Relaxed surfaces of CsSe4Zr18S12 (Cmm2)

Miller indices refer to the conventional cell with roughly a = 7.0 Å, b = 7.0 Å, c = 29.5 Å. A slab's termination, or an adsorbate's site, needn't be the most stable one. Unless it was free, the lattice is the bulk crystal's, which may come from another functional.

A (001) slab (2 Cs, 24 S, 8 Se and 36 Zr atoms), relaxed in r2SCAN with the first 52 atoms held:
70
Lattice="7.011 0 0 0 7.0323 0 0 0 45.8064" pbc="T T F"
S 1.757 0 14.184
S 5.254 0 14.184
S 1.749 3.516 14.184
S 5.262 3.516 14.184
Zr 0 1.757 15.155
Zr 3.506 1.759 15.155
Zr 0 5.275 15.155
Zr 3.506 5.273 15.155
S 1.753 1.758 17.145
S 5.258 1.758 17.145
S 1.753 5.274 17.145
S 5.258 5.274 17.145
Zr 0 0 18.12
Zr 3.506 0 18.12
Zr 0 3.516 18.12
Zr 3.506 3.516 18.12
S 1.753 0 20.101
S 5.258 0 20.101
S 1.753 3.516 20.101
S 5.258 3.516 20.101
Zr 0 1.758 21.07
Zr 3.506 1.758 21.07
Zr 0 5.274 21.07
Zr 3.506 5.274 21.07
S 1.753 1.758 23.056
S 5.258 1.758 23.056
S 1.753 5.274 23.056
S 5.258 5.274 23.056
Zr 0 0 24.026
Zr 3.506 0 24.026
Zr 0 3.516 24.026
Zr 3.506 3.516 24.026
S 1.753 0 26.013
S 5.258 0 26.013
S 1.753 3.516 26.013
S 5.258 3.516 26.013
Zr 0 1.758 26.968
Zr 3.506 1.758 26.968
Zr 0 5.274 26.968
Zr 3.506 5.274 26.968
S 1.753 1.758 28.984
S 5.258 1.758 28.984
S 1.753 5.274 28.984
S 5.258 5.274 28.984
Zr 0 0 29.866
Zr 3.506 0 29.862
Zr 0 3.516 29.862
Zr 3.506 3.516 29.866
Zr 1.753 1.758 31.783
Zr 5.258 1.758 31.783
Zr 1.753 5.274 31.783
Zr 5.258 5.274 31.783
Cs 0 0 8.431
Se 1.748 1.752 11.018
Se 5.263 1.752 11.018
Se 1.748 5.28 11.018
Se 5.263 5.28 11.018
Zr 3.506 0 12.224
Zr 0 3.516 12.221
Zr 3.506 3.516 12.22
Zr 0 0 12.273
Zr 0 0 33.645
Zr 3.506 0 33.632
Zr 0 3.516 33.632
Zr 3.506 3.516 33.563
Se 1.759 1.764 34.748
Se 5.252 1.764 34.748
Se 1.759 5.268 34.748
Se 5.252 5.268 34.748
Cs 3.506 3.516 37.362

A (001) slab (1 Cs, 12 S, 4 Se and 18 Zr atoms), relaxed in r2SCAN with the first 24 atoms held:
35
Lattice="4.9651 0 0 -0.0151 4.9651 0 0 0 42.9443" pbc="T T F"
S 1.24 1.244 14.184
S 3.71 3.721 14.184
Zr 3.721 1.241 15.155
Zr 1.229 3.724 15.155
S 2.483 0 17.145
S -0.008 2.483 17.145
Zr 0 0 18.12
Zr 2.475 2.483 18.12
S 1.237 1.241 20.101
S 3.713 3.724 20.101
Zr 3.72 1.241 21.07
Zr 1.23 3.724 21.07
S 2.483 0 23.056
S -0.008 2.483 23.056
Zr 0 0 24.026
Zr 2.475 2.483 24.026
S 1.237 1.241 26.013
S 3.713 3.724 26.013
Zr 3.72 1.241 26.968
Zr 1.23 3.724 26.968
S 2.483 0 28.984
S -0.008 2.483 28.984
Zr 0 0 29.866
Zr 2.475 2.483 29.862
Cs 0 0 8.281
Se 2.483 0 10.998
Se -0.008 2.483 10.998
Zr 2.475 2.483 12.219
Zr 0 0 12.256
Zr 2.483 0 31.792
Zr -0.008 2.483 31.792
Zr 0 0 33.654
Zr 2.475 2.483 33.654
Se 2.483 0 34.722
Se -0.008 2.483 34.722
